Relaxed crystal structures

Th4PdAg (I422), relaxed in r2SCAN+rVV10:
{"group": "I422", "cell": {"a": 7.432, "c": 5.828}, "sites": [["Th", "8j", 0.342, 0.842, 0.25], ["Pd", "2a", 0, 0, 0], ["Ag", "2b", 0, 0, 0.5]]}

Ti3Re2Ag (P4/mmm), relaxed in r2SCAN+rVV10:
{"group": "P4/mmm", "cell": {"a": 3.131, "c": 9.579}, "sites": [["Ti", "1a", 0, 0, 0], ["Ti", "2g", 0, 0, 0.3105], ["Re", "2h", 0.5, 0.5, 0.1644], ["Ag", "1d", 0.5, 0.5, 0.5]]}

Zr3Tc2Ag (P4/mmm), relaxed in r2SCAN+rVV10:
{"group": "P4/mmm", "cell": {"a": 3.294, "c": 10.193}, "sites": [["Zr", "1a", 0, 0, 0], ["Zr", "2g", 0, 0, 0.3122], ["Tc", "2h", 0.5, 0.5, 0.1645], ["Ag", "1d", 0.5, 0.5, 0.5]]}

Mg4Rh3Ag (R-3m), relaxed in r2SCAN+rVV10:
{"group": "R-3m", "cell": {"a": 4.414, "c": 21.545}, "sites": [["Mg", "6c", 0, 0, 0.1211], ["Mg", "6c", 0, 0, 0.3713], ["Rh", "3a", 0, 0, 0], ["Rh", "6c", 0, 0, 0.2473], ["Ag", "3b", 0, 0, 0.5]]}

Ti3Tc2Ag (P4/mmm), relaxed in r2SCAN+rVV10:
{"group": "P4/mmm", "cell": {"a": 3.129, "c": 9.489}, "sites": [["Ti", "1a", 0, 0, 0], ["Ti", "2g", 0, 0, 0.3096], ["Tc", "2h", 0.5, 0.5, 0.1653], ["Ag", "1d", 0.5, 0.5, 0.5]]}

Ti4NiAg (P4/mmm), relaxed in r2SCAN+rVV10:
{"group": "P4/mmm", "cell": {"a": 2.957, "c": 10.73}, "sites": [["Ti", "2g", 0, 0, 0.3143], ["Ti", "2h", 0.5, 0.5, 0.1433], ["Ni", "1a", 0, 0, 0], ["Ag", "1d", 0.5, 0.5, 0.5]]}

Hf4PtAg (P4/mmm), relaxed in r2SCAN+rVV10:
{"group": "P4/mmm", "cell": {"a": 3.26, "c": 11.1}, "sites": [["Hf", "2g", 0, 0, 0.33], ["Hf", "2h", 0.5, 0.5, 0.151], ["Pt", "1a", 0, 0, 0], ["Ag", "1d", 0.5, 0.5, 0.5]]}

Hf5Pt (P4/mmm), relaxed in r2SCAN+rVV10:
{"group": "P4/mmm", "cell": {"a": 3.23, "c": 11.876}, "sites": [["Hf", "2g", 0, 0, 0.3163], ["Hf", "2h", 0.5, 0.5, 0.1426], ["Pt", "1a", 0, 0, 0], ["Hf", "1d", 0.5, 0.5, 0.5]]}

Hf4PdAg (P4/mmm), relaxed in r2SCAN+rVV10:
{"group": "P4/mmm", "cell": {"a": 3.218, "c": 11.367}, "sites": [["Hf", "2g", 0, 0, 0.3304], ["Hf", "2h", 0.5, 0.5, 0.1531], ["Pd", "1a", 0, 0, 0], ["Ag", "1d", 0.5, 0.5, 0.5]]}
